Relaxed structures from a DFT study of these cases:
- solid Ir(C15H26P)(CO) (C15H26P has SMILES CCP(CC)CC[c-]1c(C)c(C)c(C)c1C); molecular crystal, 4 formula units per primitive cell
- gaseous Ir(C15H26P)(CO) (C15H26P has SMILES CCP(CC)CC[c-]1c(C)c(C)c(C)c1C); 4 formula units per primitive cell

They can include metastable forms, forms that only their symmetry keeps from distorting, and reference structures, such as a clean host or a free molecule. Many lattices were held, and may come from another functional.

The crystal (Ir(C15H26P)(CO)), relaxed in rev-vdW-DF2 with the lattice free:
{"group": "P2_1/c", "cell": {"a": 7.016, "b": 16.556, "c": 14.03, "beta": 103.78}, "sites": [["C", "4e", 0.0298, 0.1165, 0.7046], ["C", "4e", 0.1038, 0.6979, 0.0724], ["C", "4e", 0.1273, 0.6116, 0.348], ["C", "4e", 0.2267, 0.0769, 0.7345], ["C", "4e", 0.255, 0.7373, 0.1561], ["C", "4e", 0.2653, 0.0302, 0.5619], ["C", "4e", 0.2816, 0.5373, 0.5874], ["C", "4e", 0.3092, 0.1231, 0.9184], ["C", "4e", 0.3289, 0.0368, 0.6713], ["C", "4e", 0.3365, 0.0421, 0.3022], ["C", "4e", 0.3544, 0.079, 0.833], ["C", "4e", 0.4189, 0.126, 0.3376], ["C", "4e", 0.4273, 0.2326, 0.1726], ["C", "4e", 0.462, 0.5411, 0.6696], ["C", "4e", 0.4664, 0.7276, 0.8985], ["C", "4e", 0.4829, 0.5109, 0.7683], ["H", "4e", 0.0044, 0.7436, 0.0301], ["H", "4e", 0.0175, 0.6526, 0.1017], ["H", "4e", 0.0427, 0.182, 0.6913], ["H", "4e", 0.053, 0.6093, 0.7384], ["H", "4e", 0.059, 0.5899, 0.8635], ["H", "4e", 0.1104, 0.0473, 0.5348], ["H", "4e", 0.1575, 0.1123, 0.9243], ["H", "4e", 0.1747, 0.6671, 0.0203], ["H", "4e", 0.1802, 0.728, 0.7037], ["H", "4e", 0.1859, 0.5903, 0.5886], ["H", "4e", 0.1939, 0.0172, 0.0916], ["H", "4e", 0.2048, 0.0492, 0.242], ["H", "4e", 0.2833, 0.5311, 0.0351], ["H", "4e", 0.2858, 0.0121, 0.3622], ["H", "4e", 0.2999, 0.1697, 0.3382], ["H", "4e", 0.3038, 0.1952, 0.1328], ["H", "4e", 0.3179, 0.5376, 0.5153], ["H", "4e", 0.3255, 0.1891, 0.9103], ["H", "4e", 0.3492, 0.7195, 0.6282], ["H", "4e", 0.3525, 0.0712, 0.5269], ["H", "4e", 0.3621, 0.6811, 0.8617], ["H", "4e", 0.3663, 0.2212, 0.7138], ["H", "4e", 0.3851, 0.7275, 0.4313], ["H", "4e", 0.4086, 0.105, 0.9884], ["H", "4e", 0.4263, 0.1981, 0.5415], ["H", "4e", 0.4899, 0.6229, 0.0867], ["Ir", "4e", 0.292, 0.5543, 0.2901], ["O", "4e", 0.0246, 0.6523, 0.3851], ["P", "4e", 0.4164, 0.6653, 0.2377]]}

A free molecule (16 C, 26 H, 1 Ir, 1 O and 1 P atoms), relaxed in rev-vdW-DF2:
45
pbc="F F F"
H -3.256 -2.031 -2.808
H -1.988 -2.229 -1.562
H -1.618 -1.406 -3.093
H -2.626 1.416 1.87
H -4.034 1.252 0.798
H -3.593 2.853 1.429
H 1.964 -3.238 1.951
H 3.424 -3.032 0.958
H 1.898 -3.559 0.207
H 1.805 -1.609 3.533
H 1.577 0.131 3.795
H 3.197 -0.508 3.429
H 1.577 -2.571 -1.879
H 3.052 -1.613 -2.145
H 1.484 -1.004 -2.706
H 1.202 2.116 2.746
H 0.988 2.89 1.168
H 2.626 2.605 1.796
H 1.865 1.592 -2.202
H 1.055 2.54 -0.957
H -3.623 -0.388 -0.962
H -3.184 0.494 -2.441
H -1.449 2.827 0.131
H -2.813 2.601 -0.989
H -0.168 0.38 -2.769
H -0.688 2.069 -2.596
O -2.499 -1.955 1.908
C -1.552 -1.421 1.44
C -2.394 -1.548 -2.325
C -3.184 1.902 1.056
C 2.327 -2.896 0.972
C 2.122 -0.612 3.195
C 1.979 -1.547 -1.888
C 1.609 2.175 1.726
C 1.097 1.536 -1.409
C -2.808 -0.222 -1.687
C -2.267 2.139 -0.146
C -0.271 1.206 -2.046
C 1.963 -1.466 0.72
C 1.872 -0.424 1.732
C 1.787 -0.866 -0.568
C 1.636 0.828 1.074
C 1.513 0.541 -0.346
P -1.452 0.596 -0.747
Ir -0.15 -0.544 0.638

A free molecule (16 C, 26 H, 1 Ir, 1 O and 1 P atoms), relaxed in rev-vdW-DF2:
45
pbc="F F F"
H 1.323 3.233 3.215
H 0.221 2.756 1.888
H 1.983 2.63 1.681
H 1.305 -3.186 1.263
H -0.456 -2.917 1.313
H 0.35 -3.859 2.6
H -2.959 2.289 -2.017
H -1.818 2.577 -3.349
H -1.505 3.268 -1.739
H -3.763 0.153 -2.089
H -3.325 -1.559 -1.93
H -3.067 -0.715 -3.475
H 0.745 3.162 -1.126
H 1.515 2.501 -2.587
H 2.117 2.046 -0.983
H -1.597 -3 -1.474
H 0.141 -3.099 -1.148
H -0.436 -2.924 -2.819
H 2.738 -0.529 -1.456
H 1.878 -1.915 -0.786
H 0.31 1.007 3.724
H 2.05 0.794 3.441
H 1.582 -1.739 3.325
H -0.185 -1.564 3.44
H 2.635 0.704 0.613
H 2.977 -0.95 1.141
O -2.978 0.588 2.386
C -2.208 0.44 1.5
C 1.161 2.507 2.404
C 0.451 -2.991 1.931
C -1.892 2.382 -2.263
C -3.019 -0.603 -2.377
C 1.203 2.258 -1.554
C -0.615 -2.606 -1.775
C 1.907 -0.815 -0.784
C 1.1 1.084 2.956
C 0.65 -1.706 2.732
C 2.219 -0.316 0.645
C -1.13 1.15 -1.889
C -1.642 -0.211 -1.939
C 0.256 1.098 -1.547
C -0.562 -1.116 -1.653
C 0.591 -0.301 -1.329
P 0.678 -0.186 1.687
Ir -0.929 0.18 0.205
